Relaxed structures: amorphous Si72B23Ge5 oxide

A learned potential made each cell by melting and quenching, and DFT then relaxed it at 0 K.

A cell of the glass, with its volume free (B8Ge2O66Si25), relaxed in r2SCAN+rVV10:
101
Lattice="11.2541 0 0 0 11.2541 0 0 0 11.2541" pbc="T T T"
O 6.65 2.486 0.087
Si 5.146 10.043 0.185
O 11.087 1.402 0.513
B 9.078 9.41 0.455
O 6.163 4.956 0.614
O 10.059 8.438 0.553
O 0.959 3.967 0.683
Si 2.341 9.519 0.711
O 3.732 10.319 0.937
Si 10.426 6.904 0.954
Si 6.669 3.562 1.289
O 6.15 9.422 1.308
O 9.007 10.431 1.347
O 0.707 6.837 1.478
Ge 0.422 2.6 1.654
O 8.203 3.752 1.796
O 8.657 1.444 1.927
B 9.037 2.73 2.149
O 1.643 9.175 2.127
B 8.535 0.122 2.21
O 9.453 6.606 2.221
O 4.7 7.862 2.391
B 5.754 8.739 2.416
O 5.847 3.069 2.628
O 10.291 3.054 2.621
O 1.605 1.836 2.682
Si 1.229 7.714 2.733
O 7.916 11.073 3.405
O 2.489 7.01 3.465
Si 9.7 7.362 3.643
O 6.354 8.919 3.618
O 8.92 8.743 3.749
Si 3.929 7.659 3.819
O 0.003 7.817 3.775
B 1.904 2.223 3.968
Si 7.681 9.656 4.148
Si 5.794 2.843 4.248
O 1.768 3.54 4.298
O 3.746 9.153 4.433
O 4.918 1.54 4.69
O 9.154 6.364 4.781
O 4.758 6.728 4.841
O 2.343 1.306 4.876
O 7.269 2.645 4.906
O 5.07 4.131 4.905
O 0.256 5.498 5.255
B 3.294 9.57 5.644
Si 3.725 1.076 5.695
O 9.417 3.88 5.675
Ge 1.565 4.49 5.748
Si 4.585 5.41 5.754
Si 9.976 5.378 5.757
O 7.516 9.778 5.753
O 3.713 10.779 6.138
Si 8.121 3.094 6.22
O 3.023 5.308 6.162
O 2.442 8.752 6.329
O 9.613 8.536 6.812
O 3.799 1.944 7.08
O 8.688 1.889 7.13
O 7.208 4.038 7.14
Si 8.264 9.391 7.129
O 5.392 5.543 7.154
O 1.03 3.797 7.255
O 9.822 5.92 7.273
B 6.324 4.797 7.831
Si 10.248 7.391 7.794
O 0.602 7.477 7.769
Si 1.87 8.474 7.813
O 8.677 10.724 7.912
O 7.362 8.532 8.204
Si 8.361 0.955 8.411
O 1.308 9.846 8.448
B 1.51 3.983 8.529
O 3.09 7.814 8.647
Si 3.459 1.944 8.677
O 6.844 1.256 8.847
O 2.41 3.109 9.042
O 2.943 0.488 9.161
O 6.384 4.804 9.195
O 9.546 7.59 9.237
O 0.4 0.932 9.269
O 1.041 4.972 9.377
Si 1.519 11.047 9.489
O 4.705 2.304 9.62
Si 8.038 8.082 9.629
O 9.168 1.162 9.797
O 10.514 3.299 10.052
Si 3.819 7.798 10.086
Si 6.011 1.562 10.197
Si 10.609 1.695 10.245
O 4.912 9.009 10.206
O 4.587 6.405 10.333
O 7.196 6.945 10.404
Si 6.073 5.77 10.462
Si 0.12 4.548 10.648
O 8.201 9.346 10.65
O 5.739 0.154 10.905
O 1.436 10.444 10.99
O 10.372 5.746 11.08
O 2.682 8.113 11.202

A cell of the glass, with its volume free (B8Ge2O66Si25), relaxed in r2SCAN+rVV10:
101
Lattice="11.5788 0 0 0 11.5788 0 0 0 11.5788" pbc="T T T"
O 4.811 9.377 0.084
O 9.898 2.715 0.224
Si 7.816 11.4 0.634
Si 3.388 8.869 0.657
B 10.039 9.877 0.652
O 11.363 4.824 0.794
O 2.379 5.425 0.934
O 9.296 10.933 1.082
O 3.69 7.396 1.287
O 6.93 8.202 1.27
O 0.634 7.283 1.399
O 10.073 8.754 1.432
Si 0.907 5.687 1.543
B 3.462 6.063 1.493
O 2.925 9.9 1.824
O 6.889 11.555 1.946
O 4.263 5.343 2.326
Si 11.328 8.286 2.32
O 0.552 9.621 2.735
Si 6.654 8.058 2.821
O 0.881 5.363 3.138
O 6.432 6.531 3.24
Si 2.081 9.883 3.213
Si 7.255 0.502 3.427
O 5.394 8.976 3.406
O 6.793 2.04 3.547
O 8.84 0.262 3.719
Si 5.106 5.703 3.663
O 11.019 7.489 3.7
O 7.739 8.854 3.774
O 2.643 8.677 4.121
O 2.015 11.232 4.128
O 5.698 4.37 4.316
Si 0.292 6.264 4.364
Si 6.443 9.591 4.525
O 6.452 11.195 4.536
O 4.133 6.511 4.678
Si 6.347 2.987 4.779
O 11.128 0.191 5.026
Si 9.537 0.032 5.172
O 10.8 5.448 5.222
Si 2.952 7.503 5.182
O 1.537 6.704 5.305
Si 1.128 0.174 5.397
O 5.181 2.242 5.618
O 7.681 3.232 5.68
O 1.539 1.688 5.784
O 9.197 10.169 5.826
B 8.788 2.472 5.927
O 6.189 8.922 5.948
O 10.021 3.029 5.96
O 8.742 1.112 6.104
Si 10.696 4.41 6.434
O 3.368 8.124 6.608
B 9.693 9.172 6.625
O 1.361 10.761 6.679
O 3.112 3.495 6.828
O 11.034 8.963 6.847
O 0.599 3.998 6.915
Si 1.657 2.785 6.975
Si 4.55 2.78 6.994
O 8.804 8.347 7.254
Ge 7.084 8.596 7.389
O 9.778 5.079 7.572
O 5.628 3.772 7.693
Si 0.438 9.92 7.718
B 3.746 8.674 7.782
O 4.438 9.857 7.861
O 4.301 1.507 7.952
O 6.473 7.064 7.97
O 1.435 1.989 8.367
O 6.734 9.943 8.468
O 11.005 10.895 8.54
B 5.447 10.4 8.627
O 1.313 9.166 8.841
O 8.003 3.667 9.005
Si 9.167 4.835 9.038
O 3.396 8.109 9.005
Si 6.372 3.743 9.139
Si 4.678 1.319 9.514
Si 6.848 6.552 9.475
O 8.435 6.183 9.57
B 2.336 8.701 9.644
O 5.233 11.387 9.557
O 6.04 5.186 9.835
O 5.788 2.448 9.924
O 10.424 4.42 9.949
Ge 1.68 1.719 10.062
Si 11.046 11.274 10.111
O 9.992 0.907 10.269
O 3.371 1.57 10.447
O 6.5 7.794 10.41
O 0.96 0.202 10.517
O 0.898 2.996 10.94
O 2.314 8.844 11.004
O 10.719 9.978 11.046
B 9.309 1.643 11.203
Si 11.06 3.713 11.252
O 7.222 10.25 11.25
O 8.031 1.279 11.543
Si 6.346 8.922 11.532

A cell of the glass, with its volume free (B8GeO64Si25), relaxed in r2SCAN+rVV10:
98
Lattice="11.0683 0 0 0 11.0683 0 0 0 11.0683" pbc="T T T"
Si 6.385 0.51 0.006
O 1.09 6.566 0.154
O 10.279 10.599 0.231
O 7.728 10.729 0.206
Si 4.621 4.54 0.272
O 10.555 4.6 1.02
Si 8.958 10.208 1.057
O 5.571 3.657 1.245
O 3.361 5.001 1.18
O 2.745 8.556 1.267
O 8.851 8.592 1.28
Si 1.472 7.555 1.394
O 5.974 1.079 1.454
O 6.531 7.062 1.533
O 0.258 8.501 1.841
O 5.12 8.876 2.093
B 5.447 7.53 2.218
Si 5.677 2.425 2.297
Si 9.887 8.041 2.415
Si 3.574 9.369 2.406
O 3.194 10.955 2.368
Si 10.146 4.917 2.543
O 9.106 10.865 2.549
O 9.92 6.498 2.727
O 1.802 6.623 2.689
Ge 3.258 5.687 2.774
O 8.689 4.374 2.951
O 4.717 6.637 2.995
O 4.313 2.133 3.098
Si 3.075 1.156 3.417
O 1.77 2.138 3.379
O 6.767 2.759 3.429
O 0.248 4.328 3.471
B 9.557 10.234 3.694
O 9.612 8.869 3.781
O 3.333 8.845 3.897
O 2.899 4.494 3.974
Si 8.066 3.436 4.096
Si 1.53 3.59 4.099
O 9.268 2.396 4.396
O 9.965 10.944 4.775
O 3.051 0.514 4.898
Si 9.198 1.14 5.394
Si 3.519 8.37 5.417
O 7.6 0.837 5.481
O 7.723 4.159 5.518
O 1.245 3.444 5.678
O 2.177 7.515 5.681
O 4.75 7.384 5.762
B 3.901 11.021 5.801
O 4.998 0.689 6.175
B 5.86 6.779 6.249
O 6.393 9.653 6.167
O 7.098 7.405 6.288
O 3.675 9.745 6.267
B 7.373 8.737 6.371
Si 6.503 0.178 6.462
O 5.839 5.495 6.728
O 8.601 9.215 6.699
O 9.898 1.493 6.792
O 11.027 8.27 6.865
Si 7.119 4.515 6.992
O 0.719 5.77 7
Si 1.241 7.303 6.966
Si 1.013 4.172 7.096
Si 9.745 8.723 7.715
B 9.905 2.42 7.801
O 6.629 3.157 7.752
O 10.858 3.397 7.844
O 6.998 0.544 7.954
O 2.372 4.065 7.969
O 8.236 5.173 7.975
O 2.145 7.831 8.217
Si 7.316 1.982 8.65
O 9.175 7.527 8.6
O 2.59 10.615 8.573
O 10.09 9.933 8.723
O 8.906 2.352 8.75
B 1.998 0.685 9.081
O 2.692 1.83 9.186
Si 8.901 6.057 9.161
Si 2.479 9.093 9.178
Si 2.576 3.422 9.435
O 0.704 0.676 9.527
O 10.31 5.457 9.667
O 3.908 8.725 9.827
Si 11.062 10.345 9.939
O 6.677 1.8 10.124
O 4.005 3.737 10.097
O 1.173 9.231 10.165
B 5.127 9.213 10.213
O 6.178 8.325 10.301
O 1.374 4.017 10.36
O 7.91 6.261 10.43
O 5.27 10.558 10.47
O 5.38 5.798 10.683
Si 0.328 5.161 10.828
Si 6.537 6.891 10.982

A cell of the glass, with its volume free (B8Ge2O66Si25), relaxed in r2SCAN+rVV10:
101
Lattice="11.0418 0 0 0 11.0418 0 0 0 11.0418" pbc="T T T"
Si 3.919 8.055 0.018
O 4.647 2.917 0.101
O 4.004 6.435 0.063
O 2.61 4.145 0.255
O 7.356 5.862 0.336
O 9.609 10.038 0.354
B 3.364 3.015 0.521
Si 10.742 0.123 0.664
O 10.132 3.862 0.94
O 1.026 10.377 1.164
O 2.851 1.988 1.268
O 4.538 8.679 1.377
O 7.384 2.334 1.526
O 10.356 1.278 1.729
Si 7.577 6.095 1.915
Si 10.535 2.841 2.136
B 7.409 3.421 2.079
O 2.055 7.491 2.087
O 9.006 6.788 2.231
Ge 1.354 9.104 2.279
O 6.364 6.903 2.541
O 7.444 4.613 2.616
O 0.994 3.16 2.651
Si 2.44 2.477 2.75
Ge 5.512 8.372 2.793
B 1.706 6.501 2.981
O 10.807 8.708 2.962
O 6.649 9.708 2.976
O 3.565 3.589 3.148
O 0.392 6.148 3.109
O 2.696 9.802 3.127
Si 10.203 7.216 3.235
O 9.648 3.175 3.442
O 2.439 1.268 3.804
O 2.666 5.948 3.767
O 4.853 0.292 3.858
Si 3.298 10.971 4.051
Si 6.319 10.726 4.212
Si 3.459 4.688 4.335
O 4.812 8.107 4.403
O 7.376 0.853 4.533
O 9.681 7.113 4.759
O 4.923 5.136 4.915
Si 10.065 3.21 5.011
O 0.221 2.147 5.334
O 10.514 4.674 5.476
O 3.127 10.374 5.537
O 2.736 3.88 5.571
O 6.295 9.851 5.584
O 9.626 0.239 5.847
O 8.73 2.711 5.801
Si 5.573 8.417 5.829
O 1.601 8.551 5.812
Si 8.276 1.147 5.853
B 5.488 4.37 5.915
Si 10.138 6.152 5.984
B 1.934 9.879 5.957
B 3.542 2.95 6.192
O 4.908 3.159 6.237
O 6.695 7.331 6.253
Si 11.019 0.905 6.361
O 1.021 10.744 6.458
O 6.56 4.763 6.64
O 3.026 1.832 6.771
O 0.36 6.758 6.791
B 1.231 7.799 6.893
O 8.88 6.046 6.97
Si 7.283 6.121 7.143
O 4.602 8.548 7.12
O 7.583 0.85 7.262
O 10.911 1.543 7.837
O 1.791 8.146 8.094
Si 3.427 1.236 8.239
O 3.721 10.696 8.342
Si 4.814 9.49 8.433
O 6.323 10.023 8.502
Si 7.569 11.02 8.623
O 4.74 2.024 8.709
O 7.109 6.262 8.753
O 8.908 10.092 8.885
O 2.194 1.669 9.188
Si 0.592 1.88 9.233
O 4.133 4.6 9.229
Si 5.076 3.296 9.629
O 0.271 3.425 9.642
O 6.682 3.436 9.63
Si 1.402 7.758 9.621
O 7.3 1.08 9.78
B 7.598 2.417 9.824
O 1.781 6.15 9.758
O 10.944 8.353 9.816
O 4.699 8.601 9.767
O 8.897 2.773 9.949
O 9.45 5.397 9.902
Si 8.112 6.336 10.025
Si 9.503 9.112 10.06
O 0.049 0.836 10.317
Si 3.106 5.343 10.302
O 8.481 7.889 10.265
Si 9.942 3.92 10.365
O 2.368 8.489 10.715

A cell of the glass, with its volume free (B8Ge2O66Si25), relaxed in r2SCAN+rVV10:
101
Lattice="11.5441 0 0 0 11.5441 0 0 0 11.5441" pbc="T T T"
O 1.298 4.694 0.249
O 6.867 10.647 0.638
B 0.951 11.32 0.575
O 1.27 1.082 0.85
O 7.795 7.728 0.978
O 11.458 10.718 1.258
Si 9.889 11.138 1.299
Si 4.058 3.091 1.558
O 6.653 5.071 1.582
O 9.642 1.149 1.747
Si 1.712 4.614 1.781
O 5.614 3.005 1.937
B 6.759 3.755 1.954
O 3.323 4.489 1.964
Ge 7.183 6.606 2.185
Si 7.287 10.645 2.217
Si 1.644 1.761 2.279
O 3.265 1.893 2.34
O 7.948 3.172 2.311
O 8.895 10.247 2.255
O 1.036 3.259 2.408
O 1.183 5.962 2.496
O 7.211 0.642 2.722
Si 8.455 1.689 2.742
O 5.819 7.391 2.949
O 6.313 9.745 3.101
O 1.014 0.784 3.395
O 8.387 6.288 3.431
B 5.73 8.601 3.601
B 0.961 11.008 3.656
O 2.067 10.158 3.824
Si 0.963 6.152 4.071
O 11.385 10.276 4.095
O 9.055 1.692 4.237
O 0.79 7.708 4.416
O 11.319 5.177 4.674
O 4.912 8.67 4.698
Si 0.986 9.254 4.726
O 7.698 8.273 4.913
O 2.116 5.368 4.979
Si 8.013 6.669 4.964
O 6.678 5.841 5.435
Si 9.365 0.79 5.536
O 1.043 2.865 5.508
O 8.554 10.928 5.495
O 10.965 0.701 5.742
Si 0.898 4.46 5.665
B 6.507 4.669 6.116
O 9.17 6.48 6.072
Ge 7.868 9.485 6.176
O 7.594 3.853 6.297
Si 4.8 9.049 6.262
O 1.257 9.52 6.294
Si 0.613 1.56 6.389
O 3.777 10.284 6.463
O 1.871 0.559 6.603
O 5.283 4.31 6.627
O 8.898 1.618 6.821
O 6.248 9.577 6.823
Si 2.288 10.575 6.994
O 4.248 7.761 7.104
O 0.684 4.924 7.186
O 8.982 8.827 7.345
Si 8.136 2.86 7.441
Si 9.358 7.245 7.498
B 3.341 6.897 7.665
O 1.996 7.185 7.748
O 0.146 2.227 7.789
O 10.911 7.156 7.886
Si 0.696 6.266 8.099
Si 4.838 4.534 8.173
O 3.73 5.703 8.22
O 6.944 2.192 8.318
O 9.123 3.664 8.455
O 8.338 6.575 8.559
O 2.265 10.395 8.605
O 4.23 3.222 8.902
O 6.202 4.998 8.914
B 0.732 2.071 9.002
O 0.783 0.815 9.517
O 0.628 5.732 9.614
Si 7.349 5.862 9.618
O 1.294 3.125 9.667
O 7.41 11.466 9.693
Si 7.126 1.514 9.778
Si 2.086 11.448 9.818
O 3.381 0.873 9.878
Si 9.117 3.637 10.091
Si 4.24 2.211 10.178
Si 0.562 4.348 10.43
O 8.372 2.258 10.538
O 7.807 8.948 10.466
O 5.748 1.755 10.55
O 8.24 4.905 10.575
O 6.644 6.933 10.591
O 10.594 3.801 10.685
Si 7.868 10.497 10.901
B 7.405 7.881 11.216
O 1.687 10.648 11.18
O 9.373 10.927 11.317
O 3.753 2.957 11.516

A cell of the glass, with its volume free (B8Ge2O66Si25), relaxed in r2SCAN+rVV10:
101
Lattice="11.3738 0 0 0 11.3738 0 0 0 11.3738" pbc="T T T"
O 3.161 3.776 0.068
O 8.444 10.602 0.391
Si 2.61 7.947 0.707
O 7.375 2.956 0.826
O 2.777 6.333 0.811
Si 3.821 5.102 0.851
O 4.057 8.552 1.033
O 10.616 1.745 1.153
O 6.05 10.115 1.367
O 1.441 8.392 1.732
Si 7.516 10.7 1.697
Si 5.196 8.948 2.062
O 7.285 0.806 2.271
Si 7.486 2.389 2.323
O 11.103 4.066 2.289
O 4.514 4.901 2.283
O 6.188 7.701 2.405
Si 10.511 2.572 2.538
O 0.074 6.345 2.581
O 8.215 9.821 2.826
O 8.947 2.692 2.945
Si 0.524 7.85 2.946
B 10.957 5.18 3.064
O 6.314 3.094 3.158
O 10.597 8.781 3.154
O 4.457 9.409 3.43
Si 5.49 4.429 3.508
O 11.34 1.881 3.749
Si 6.791 7.188 3.834
Si 9.137 8.97 3.817
O 6.54 5.599 3.897
O 8.369 7.541 4.01
O 10.345 5.115 4.289
O 1.449 7.856 4.295
O 2.331 2.774 4.588
O 4.567 4.081 4.773
Si 5.024 9.282 4.939
Si 0.877 2.246 5.048
O 5.979 7.977 5
O 9.201 9.839 5.173
O 5.861 10.624 5.229
O 4.407 1.474 5.503
Si 3.69 2.923 5.461
O 6.984 1.537 5.647
B 1.028 7.638 5.573
O 8.974 3.279 5.652
Si 10.207 4.315 5.684
O 11.066 7.503 5.821
O 0.173 3.43 5.92
B 9.891 10.765 5.874
Si 5.69 0.645 6.007
O 1.109 0.959 5.984
O 3.838 9.147 6.003
O 9.44 0.684 6.067
Si 8.412 1.905 6.277
O 11.103 10.47 6.431
O 1.913 7.492 6.604
B 0.454 0.183 6.9
O 10.01 5.405 6.872
O 3.388 3.396 6.968
Si 10.271 6.986 7.135
Si 3.039 8.458 7.218
O 6.145 6.4 7.43
O 8.928 7.914 7.432
O 6.91 4.118 7.486
O 5.542 0.316 7.599
O 8.18 2.141 7.874
B 6.984 5.423 7.879
O 6.149 9.121 8.015
O 2.38 9.669 8.078
O 0.459 0.463 8.218
O 4.017 7.633 8.224
B 3.334 3.031 8.272
B 7.449 3.181 8.362
Si 5.631 7.618 8.388
O 10.992 7.37 8.592
O 2.53 2.032 8.691
Si 5.845 10.564 8.734
O 7.932 5.731 8.834
O 4.149 3.713 9.139
Ge 9.568 8.345 9.063
Si 1.35 1.185 9.359
O 9.63 10.037 9.403
O 7.16 11.046 9.537
O 7.222 3.291 9.697
Ge 2.853 9.977 9.737
O 4.574 10.367 9.739
O 6.167 7.306 9.905
O 0.391 2.16 10.207
Si 7.581 6.545 10.205
Si 8.623 11.03 10.225
O 1.987 0.011 10.291
O 9.364 1.079 10.254
B 4.07 4.105 10.42
O 8.725 7.67 10.441
O 2.293 8.572 10.616
O 9.588 3.578 10.894
O 4.881 5.123 10.939
Si 10.347 2.139 10.967
Si 7.98 3.835 11.012
O 7.691 5.41 11.349
